Relaxed crystal structures

Sb3Te2 (R-3m), relaxed in vdW-DF3-opt2:
{"group": "R-3m", "cell": {"a": 4.244, "c": 30.191}, "sites": [["Sb", "3a", 0, 0, 0], ["Sb", "6c", 0, 0, 0.1935], ["Te", "6c", 0, 0, 0.3952]]}

Sb3Te2 (P-3m1), relaxed in vdW-DF3-opt2:
{"group": "P-3m1", "cell": {"a": 4.339, "c": 58.908}, "sites": [["Sb", "2d", "1/3", "2/3", 0.0131], ["Te", "2c", 0, 0, 0.0546], ["Sb", "2d", "2/3", "1/3", 0.0836], ["Te", "2d", "1/3", "2/3", 0.117], ["Sb", "2c", 0, 0, 0.1503], ["Te", "2d", "2/3", "1/3", 0.1793], ["Sb", "2d", "1/3", "2/3", 0.2208], ["Sb", "2c", 0, 0, 0.247], ["Te", "2d", "2/3", "1/3", 0.2884], ["Sb", "2d", "1/3", "2/3", 0.3174], ["Te", "2c", 0, 0, 0.3508], ["Sb", "2d", "2/3", "1/3", 0.384], ["Te", "2d", "1/3", "2/3", 0.413], ["Sb", "2c", 0, 0, 0.4542], ["Sb", "2d", "2/3", "1/3", 0.4803]]}

Rh3Te2 (Cmcm), relaxed in vdW-DF3-opt2:
{"group": "Cmcm", "cell": {"a": 3.728, "b": 12.484, "c": 7.774}, "sites": [["Rh", "4c", 0, 0.4645, 0.25], ["Rh", "8f", 0, 0.339, 0.5597], ["Te", "4a", 0, 0, 0], ["Te", "4c", 0, 0.2533, 0.25]]}

Zr3Te2 (I4/mmm), relaxed in vdW-DF3-opt2:
{"group": "I4/mmm", "cell": {"a": 3.74, "c": 17.831}, "sites": [["Zr", "2a", 0, 0, 0], ["Zr", "4e", 0, 0, 0.4011], ["Te", "4e", 0, 0, 0.1701]]}

In3Te2 (R-3m), relaxed in vdW-DF3-opt2:
{"group": "R-3m", "cell": {"a": 4.384, "c": 27.859}, "sites": [["In", "3a", 0, 0, 0], ["In", "6c", 0, 0, 0.2018], ["Te", "6c", 0, 0, 0.4031]]}
